Relaxed structures from a DFT study of P on Au's site at the top of the slip by 1/6[11-2] on (111) in Au (Fm-3m)

They can include metastable forms and reference structures, such as a clean host or a free molecule. Learned potentials proposed many of the starting structures, and made any amorphous part.

A guest at one site (Au107P), relaxed in r2SCAN with the slip held:
108
Lattice="8.7494 -5.0515 0 0 10.1029 0 0.802 0.4631 21.5242" pbc="T T T"
Au 7.294 0.843 1.147
Au 7.31 5.883 1.132
Au 5.829 -1.688 1.151
Au 8.745 -1.701 1.154
Au 1.442 0.838 1.152
Au 4.37 0.846 1.152
Au 2.921 3.361 1.154
Au 5.84 3.382 1.157
Au 8.753 3.38 1.182
Au 1.455 5.886 1.16
Au 4.376 5.902 1.154
Au 2.912 8.428 1.157
Au 8.747 -3.373 3.533
Au 4.381 -0.84 3.533
Au 7.29 -0.842 3.527
Au 2.928 1.688 3.547
Au 5.835 1.685 3.527
Au 8.748 1.672 3.544
Au 1.457 4.204 3.531
Au 4.37 4.212 3.531
Au 7.289 4.215 3.536
Au 2.916 6.735 3.533
Au 5.823 6.74 3.542
Au 1.462 9.263 3.541
Au 7.291 -2.526 5.908
Au 2.917 -0.002 5.911
Au 5.835 0.001 5.914
Au 8.749 -0.003 5.915
Au 1.457 2.525 5.909
Au 4.381 2.529 5.92
Au 7.289 2.526 5.91
Au 2.916 5.051 5.913
Au 5.832 5.05 5.908
Au 8.749 5.051 5.914
Au 1.459 7.575 5.912
Au 4.371 7.581 5.918
Au 5.833 -1.685 8.299
Au 8.747 -1.685 8.298
Au 1.461 0.845 8.297
Au 4.376 0.842 8.302
Au 7.289 0.839 8.299
Au 2.916 3.37 8.299
Au 5.836 3.373 8.303
Au 8.748 3.366 8.3
Au 1.457 5.892 8.302
Au 4.373 5.89 8.296
Au 7.293 5.894 8.299
Au 2.915 8.42 8.3
Au 2.259 -0.378 10.747
Au 5.183 -0.381 10.749
Au 0.802 2.147 10.749
Au 6.629 2.142 10.749
Au 8.089 4.671 10.75
Au 3.724 7.197 10.748
Au 6.638 -2.903 10.754
Au 8.094 -0.378 10.754
Au 3.718 2.152 10.753
Au 2.263 4.678 10.752
Au 5.171 4.672 10.754
Au 0.8 7.195 10.752
Au 5.181 -2.064 13.141
Au 8.096 -2.063 13.143
Au 0.8 0.466 13.132
Au 3.719 0.466 13.126
Au 6.631 0.458 13.144
Au 2.26 2.997 13.137
Au 5.176 2.991 13.148
Au 8.084 2.984 13.131
Au 0.8 5.513 13.147
Au 3.721 5.514 13.144
Au 6.639 5.514 13.138
Au 2.263 8.037 13.124
Au 8.1 -3.742 15.529
Au 3.729 -1.224 15.5
Au 6.639 -1.222 15.529
Au 2.256 1.321 15.501
Au 5.168 1.306 15.521
Au 8.08 1.297 15.515
Au 0.8 3.827 15.539
Au 3.717 3.837 15.528
Au 6.635 3.834 15.531
Au 2.266 6.352 15.515
Au 5.188 6.355 15.519
Au 0.794 8.871 15.484
Au 2.307 -0.404 17.807
Au 6.634 -2.889 17.92
Au 5.182 -0.362 17.913
Au 8.086 -0.384 17.925
Au 6.625 2.146 17.909
Au 3.716 2.172 17.906
Au 2.257 4.674 17.921
Au 5.174 4.688 17.918
Au 8.071 4.667 17.891
Au 0.791 7.161 17.87
Au 3.726 7.188 17.899
Au 0.802 2.155 17.958
P 0.942 10.213 19.817
Au 8.09 -2.059 20.318
Au 5.175 -2.018 20.292
Au 3.676 0.507 20.306
Au 6.615 0.52 20.298
Au 2.244 3.002 20.32
Au 5.166 3.03 20.293
Au 8.098 3.038 20.311
Au 0.782 5.52 20.294
Au 3.702 5.561 20.3
Au 6.631 5.556 20.314
Au 2.249 8.046 20.302
